Relaxed surfaces of SrMg9Ag3 (C2/m)

Miller indices refer to the conventional cell with roughly a = 5.7 Å, b = 14.4 Å, c = 7.7 Å, beta = 111.5°. A slab's termination, or an adsorbate's site, needn't be the most stable one. Unless it was free, the lattice is the bulk crystal's, which may come from another functional.

A (021) slab with H added as an adsorbate (12 Ag, 1 H, 36 Mg and 4 Sr atoms), relaxed in RPBE with the first 26 atoms held:
53
Lattice="-11.6138 0 0 5.5294 -10.2812 0 0 0 24.2175" pbc="T T F"
Mg -5.79 -0.198 6.602
Mg 0.017 -0.198 6.602
Mg -5.82 -5.096 7.13
Mg -0.013 -5.096 7.13
Mg -1.682 -7.728 7.321
Mg 4.125 -7.728 7.321
Ag -10.202 -2.565 7.623
Ag -7.252 -2.568 7.625
Ag -4.395 -2.565 7.623
Ag -1.445 -2.568 7.625
Ag -4.659 -7.783 7.669
Ag 1.148 -7.783 7.669
Mg -8.733 -0.064 7.708
Mg -2.926 -0.064 7.708
Mg -8.781 -5.083 8.377
Mg -2.974 -5.083 8.377
Mg -5.845 -3.606 9.98
Mg -0.038 -3.606 9.98
Mg -8.705 -2.268 10.023
Mg -2.898 -2.268 10.023
Mg -3.187 -8.013 10.085
Mg 2.62 -8.013 10.085
Mg -6.047 -6.675 10.128
Mg -0.24 -6.675 10.128
Sr -5.807 0 10.054
Sr 0 0 10.054
Mg -3.093 -5.196 11.575
Mg 2.709 -5.196 11.563
Mg -3.156 -10.236 12.307
Mg 2.66 -10.236 12.298
Ag -1.551 -2.555 12.549
Ag -4.616 -7.7 12.591
Ag -1.688 -7.703 12.561
Ag 1.199 -7.7 12.601
Ag 4.118 -7.7 12.577
Ag -7.379 -2.574 12.578
Mg -4.483 -2.549 12.635
Mg 1.314 -2.548 12.623
Mg -6.048 -5.158 12.972
Mg -0.249 -5.155 12.965
Mg -6.123 -10.189 13.847
Mg -0.307 -10.164 13.837
Mg -3.132 -8.6 15.01
Mg 2.67 -8.646 15.016
Mg -3.019 -1.475 15.125
Mg -6.03 -7.33 15.218
Mg -0.241 -7.307 15.211
Mg -8.882 -1.449 15.176
Sr 2.69 -5.077 15.255
Sr -3.107 -4.988 15.298
Mg -0.213 -2.897 15.263
Mg -6.072 -2.824 15.261
H -1.978 -2.863 16.134

A (021) slab with H added as an adsorbate (12 Ag, 1 H, 36 Mg and 4 Sr atoms), relaxed in RPBE with the first 26 atoms held:
53
Lattice="-11.6138 0 0 5.5294 -10.2812 0 0 0 24.2175" pbc="T T F"
Mg -5.79 -0.198 6.602
Mg 0.017 -0.198 6.602
Mg -5.82 -5.096 7.13
Mg -0.013 -5.096 7.13
Mg -1.682 -7.728 7.321
Mg 4.125 -7.728 7.321
Ag -10.202 -2.565 7.623
Ag -7.252 -2.568 7.625
Ag -4.395 -2.565 7.623
Ag -1.445 -2.568 7.625
Ag -4.659 -7.783 7.669
Ag 1.148 -7.783 7.669
Mg -8.733 -0.064 7.708
Mg -2.926 -0.064 7.708
Mg -8.781 -5.083 8.377
Mg -2.974 -5.083 8.377
Mg -5.845 -3.606 9.98
Mg -0.038 -3.606 9.98
Mg -8.705 -2.268 10.023
Mg -2.898 -2.268 10.023
Mg -3.187 -8.013 10.085
Mg 2.62 -8.013 10.085
Mg -6.047 -6.675 10.128
Mg -0.24 -6.675 10.128
Sr -5.807 0 10.054
Sr 0 0 10.054
Mg -3.085 -5.197 11.567
Mg 2.72 -5.197 11.571
Mg -3.151 -10.237 12.306
Mg 2.656 -10.233 12.288
Ag -4.609 -7.691 12.599
Ag -1.694 -7.713 12.594
Ag 1.193 -7.689 12.581
Ag 4.124 -7.714 12.571
Ag -1.557 -2.565 12.597
Mg -4.491 -2.545 12.618
Mg 1.296 -2.533 12.556
Ag -7.41 -2.594 12.655
Mg -6.053 -5.162 12.978
Mg -0.243 -5.16 12.969
Mg -6.127 -10.189 13.836
Mg -0.289 -10.164 13.841
Mg -3.155 -8.652 15.034
Mg 2.65 -8.612 14.999
Mg -8.845 -1.482 15.14
Mg -6.061 -7.348 15.221
Mg -0.244 -7.309 15.216
Mg -3.015 -1.468 15.157
Sr -3.149 -5.087 15.268
Sr 2.665 -5.008 15.279
Mg -0.23 -2.908 15.278
Mg -5.982 -2.819 15.29
H -10.004 -2.873 16.041

A (021) slab with CO added as an adsorbate (12 Ag, 1 C, 36 Mg, 1 O and 4 Sr atoms), relaxed in RPBE with the first 26 atoms held:
54
Lattice="-11.6138 0 0 5.5294 -10.2812 0 0 0 24.2175" pbc="T T F"
Mg -5.79 -0.198 6.602
Mg 0.017 -0.198 6.602
Mg -5.82 -5.096 7.13
Mg -0.013 -5.096 7.13
Mg -1.682 -7.728 7.321
Mg 4.125 -7.728 7.321
Ag -10.202 -2.565 7.623
Ag -7.252 -2.568 7.625
Ag -4.395 -2.565 7.623
Ag -1.445 -2.568 7.625
Ag -4.659 -7.783 7.669
Ag 1.148 -7.783 7.669
Mg -8.733 -0.064 7.708
Mg -2.926 -0.064 7.708
Mg -8.781 -5.083 8.377
Mg -2.974 -5.083 8.377
Mg -5.845 -3.606 9.98
Mg -0.038 -3.606 9.98
Mg -8.705 -2.268 10.023
Mg -2.898 -2.268 10.023
Mg -3.187 -8.013 10.085
Mg 2.62 -8.013 10.085
Mg -6.047 -6.675 10.128
Mg -0.24 -6.675 10.128
Sr -5.807 0 10.054
Sr 0 0 10.054
Mg -3.087 -5.192 11.582
Mg 2.696 -5.201 11.571
Mg 2.647 -10.217 12.247
Mg -3.161 -10.233 12.272
Ag -1.671 -7.722 12.563
Ag 1.191 -7.677 12.579
Ag 4.131 -7.686 12.555
Ag -4.597 -7.643 12.587
Ag -7.383 -2.572 12.574
Mg -4.495 -2.553 12.61
Ag -1.565 -2.534 12.582
Mg 1.309 -2.542 12.615
Mg -6.064 -5.145 12.967
Mg -0.267 -5.162 13.08
Mg -0.339 -10.194 13.82
Mg -6.118 -10.134 13.818
Mg 2.7 -8.594 14.947
Mg -3.201 -8.626 14.963
Mg -8.825 -1.441 15.124
Mg -3.138 -1.362 15.068
Mg -0.231 -7.392 15.181
Mg -6.042 -7.261 15.227
Sr 2.54 -5.061 15.315
Mg -6.056 -2.878 15.285
Mg -0.231 -2.666 15.256
C -0.266 -5.228 15.406
Sr -3.014 -5.028 15.369
O -0.793 -4.345 16.278

A (021) slab with CO added as an adsorbate (12 Ag, 1 C, 36 Mg, 1 O and 4 Sr atoms), relaxed in RPBE with the first 26 atoms held:
54
Lattice="-11.6138 0 0 5.5294 -10.2812 0 0 0 24.2175" pbc="T T F"
Mg -5.79 -0.198 6.602
Mg 0.017 -0.198 6.602
Mg -5.82 -5.096 7.13
Mg -0.013 -5.096 7.13
Mg -1.682 -7.728 7.321
Mg 4.125 -7.728 7.321
Ag -10.202 -2.565 7.623
Ag -7.252 -2.568 7.625
Ag -4.395 -2.565 7.623
Ag -1.445 -2.568 7.625
Ag -4.659 -7.783 7.669
Ag 1.148 -7.783 7.669
Mg -8.733 -0.064 7.708
Mg -2.926 -0.064 7.708
Mg -8.781 -5.083 8.377
Mg -2.974 -5.083 8.377
Mg -5.845 -3.606 9.98
Mg -0.038 -3.606 9.98
Mg -8.705 -2.268 10.023
Mg -2.898 -2.268 10.023
Mg -3.187 -8.013 10.085
Mg 2.62 -8.013 10.085
Mg -6.047 -6.675 10.128
Mg -0.24 -6.675 10.128
Sr -5.807 0 10.054
Sr 0 0 10.054
Mg -3.057 -5.185 11.563
Mg 2.721 -5.205 11.583
Mg 2.662 -10.254 12.239
Mg -3.147 -10.235 12.274
Ag -7.47 -7.701 12.547
Ag -4.593 -7.679 12.587
Ag -1.67 -7.707 12.576
Ag 1.204 -7.704 12.599
Ag -7.386 -2.603 12.58
Mg -4.492 -2.557 12.608
Ag -1.56 -2.584 12.569
Mg 1.314 -2.55 12.612
Mg -6.034 -5.16 12.971
Mg -0.227 -5.152 13.078
Mg -6.087 -10.178 13.847
Mg -0.29 -10.193 13.841
Mg 2.755 -8.676 14.912
Mg -3.164 -8.635 14.991
Mg -8.773 -1.445 15.095
Mg -3.05 -1.444 15.084
Mg -0.237 -7.407 15.181
Mg -6.009 -7.3 15.223
Mg -0.234 -2.794 15.244
Sr -3.004 -5.038 15.274
Mg -6.01 -2.882 15.294
Sr 2.596 -5.076 15.363
C -0.213 -4.998 15.441
O 0.445 -5.811 16.296

A (021) slab with CO added as an adsorbate (12 Ag, 1 C, 36 Mg, 1 O and 4 Sr atoms), relaxed in RPBE with the first 26 atoms held:
54
Lattice="-11.6138 0 0 5.5294 -10.2812 0 0 0 24.2175" pbc="T T F"
Mg -6.049 -2.796 6.444
Mg -0.242 -2.796 6.444
Mg -6.079 -7.295 6.52
Mg -0.272 -7.295 6.52
Sr -3.162 -5.029 6.454
Sr 2.644 -5.029 6.454
Mg -8.874 -1.43 6.571
Mg -3.067 -1.43 6.571
Mg -3.176 -8.595 6.685
Mg 2.631 -8.595 6.685
Mg -6.133 -10.159 7.866
Mg -0.326 -10.159 7.866
Mg -6.09 -5.116 8.791
Mg -0.283 -5.116 8.791
Ag -4.633 -7.661 9.094
Ag -1.729 -7.661 9.094
Ag 1.174 -7.661 9.094
Ag 4.078 -7.661 9.094
Ag -7.397 -2.52 9.094
Mg -4.494 -2.52 9.094
Ag -1.59 -2.52 9.094
Mg 1.313 -2.52 9.094
Mg -3.175 -10.206 9.396
Mg 2.632 -10.206 9.396
Mg -3.143 -5.185 10.128
Mg 2.664 -5.185 10.128
Sr -6.092 -10.252 11.582
Sr -0.288 -10.255 11.621
Mg -3.185 -7.989 11.647
Mg 2.629 -7.989 11.646
Mg -6.088 -6.666 11.613
Mg -0.284 -6.66 11.618
Mg -5.871 -3.623 11.687
Mg -0.062 -3.614 11.683
Mg -8.732 -2.243 11.653
Mg -2.915 -2.245 11.653
Mg -8.796 -5.061 13.33
Mg -2.991 -5.066 13.331
Mg -8.733 -0.047 13.982
Mg -2.95 -0.042 13.973
Ag -4.677 -7.77 14.06
Ag 1.133 -7.765 14.06
Ag -10.22 -2.549 14.055
Ag -7.266 -2.547 14.055
Ag -4.413 -2.549 14.058
Ag -1.462 -2.548 14.054
Mg -1.7 -7.713 14.428
Mg 4.1 -7.702 14.428
Mg -5.841 -5.074 14.57
Mg -0.034 -5.07 14.568
Mg -5.801 -0.184 15.124
Mg 0.004 -0.177 15.051
C -0.288 -10.079 17.358
O -0.328 -9.791 18.47

A (110) slab (6 Ag, 18 Mg and 2 Sr atoms), relaxed in RPBE with the first 13 atoms held:
26
Lattice="7.6628 0 0 0.995 7.8308 0 0 0 24.2276" pbc="T T F"
Mg 8.277 7.554 6.624
Mg 4.286 3.882 6.972
Mg 3.662 7.044 7.316
Mg 7.216 2.828 7.437
Ag 1.608 5.037 7.601
Ag 4.998 1.019 7.717
Mg 6.377 5.68 8.325
Mg 2.379 2.231 8.538
Mg 3.304 5.061 9.989
Sr 0 0 10.076
Mg 3.831 0 10.076
Ag 0.497 3.915 10.076
Mg 5.353 2.769 10.164
Mg 6.17 5.507 11.584
Mg 2.285 2.146 11.835
Ag 7.124 2.95 12.6
Mg 1.432 5.183 12.584
Ag 3.8 6.845 12.621
Mg 5.214 0.713 12.654
Mg 4.328 3.77 13.49
Mg 0.442 0.365 13.781
Mg 3.285 0.926 15.033
Mg 1.205 3.163 14.951
Ag 6.013 1.879 15.086
Mg 2.831 5.866 15.308
Sr 6.616 5.987 15.317

A (110) slab (6 Ag, 18 Mg and 2 Sr atoms), relaxed in RPBE with the first 13 atoms held:
26
Lattice="7.6628 0 0 0.995 7.8308 0 0 0 24.2276" pbc="T T F"
Mg 2.846 5.883 6.424
Sr 6.638 6.003 6.414
Mg 3.294 0.946 6.649
Ag 6.034 1.906 6.61
Mg 1.229 3.179 6.757
Mg 0.457 0.379 7.946
Mg 4.349 3.793 8.235
Mg 5.195 0.773 9.021
Ag 7.165 2.965 9.094
Ag 3.831 6.881 9.094
Mg 1.473 5.157 9.168
Mg 2.309 2.154 9.909
Mg 6.19 5.527 10.164
Sr 0.035 0.015 11.629
Mg 3.812 0.005 11.642
Mg 5.397 2.783 11.565
Ag 0.529 3.936 11.672
Mg 3.33 5.033 11.685
Mg 2.403 2.238 13.189
Mg 6.401 5.697 13.389
Ag 5.022 1.025 13.992
Ag 1.643 5.049 14.12
Mg 7.24 2.839 14.292
Mg 3.688 7.048 14.404
Mg 4.314 3.893 14.741
Mg 8.303 7.564 15.09

A (110) slab with H added as an adsorbate (6 Ag, 1 H, 18 Mg and 2 Sr atoms), relaxed in RPBE with the first 13 atoms held:
27
Lattice="7.6628 0 0 0.995 7.8308 0 0 0 24.2276" pbc="T T F"
Mg 8.277 7.554 6.624
Mg 4.286 3.882 6.972
Mg 3.662 7.044 7.316
Mg 7.216 2.828 7.437
Ag 1.608 5.037 7.601
Ag 4.998 1.019 7.717
Mg 6.377 5.68 8.325
Mg 2.379 2.231 8.538
Mg 3.304 5.061 9.989
Sr 0 0 10.076
Mg 3.831 0 10.076
Ag 0.497 3.915 10.076
Mg 5.353 2.769 10.164
Mg 6.169 5.503 11.56
Mg 2.274 2.132 11.799
Ag 7.141 2.943 12.593
Mg 1.449 5.16 12.567
Ag 3.778 6.837 12.555
Mg 5.201 0.686 12.663
Mg 4.332 3.748 13.338
Mg 0.453 0.338 13.752
Mg 1.306 3.083 14.914
Mg 3.326 0.741 15.092
Ag 6.013 1.892 15.052
Sr 6.572 5.884 15.243
Mg 2.892 5.806 15.26
H 4.382 6.765 16.142

A (110) slab with H added as an adsorbate (6 Ag, 1 H, 18 Mg and 2 Sr atoms), relaxed in RPBE with the first 13 atoms held:
27
Lattice="7.6628 0 0 0.995 7.8308 0 0 0 24.2276" pbc="T T F"
Mg 8.277 7.554 6.624
Mg 4.286 3.882 6.972
Mg 3.662 7.044 7.316
Mg 7.216 2.828 7.437
Ag 1.608 5.037 7.601
Ag 4.998 1.019 7.717
Mg 6.377 5.68 8.325
Mg 2.379 2.231 8.538
Mg 3.304 5.061 9.989
Sr 0 0 10.076
Mg 3.831 0 10.076
Ag 0.497 3.915 10.076
Mg 5.353 2.769 10.164
Mg 6.159 5.511 11.562
Mg 2.279 2.16 11.814
Mg 1.447 5.181 12.488
Mg 5.219 0.717 12.631
Ag 3.775 6.861 12.601
Ag 7.123 3.017 12.657
Mg 4.334 3.769 13.426
Mg 0.451 0.39 13.719
Mg 1.265 3.162 14.907
Mg 3.305 0.873 15.024
Ag 6.02 1.819 15.08
Mg 2.861 5.847 15.25
Sr 6.703 5.919 15.237
H 1.25 4.856 15.975
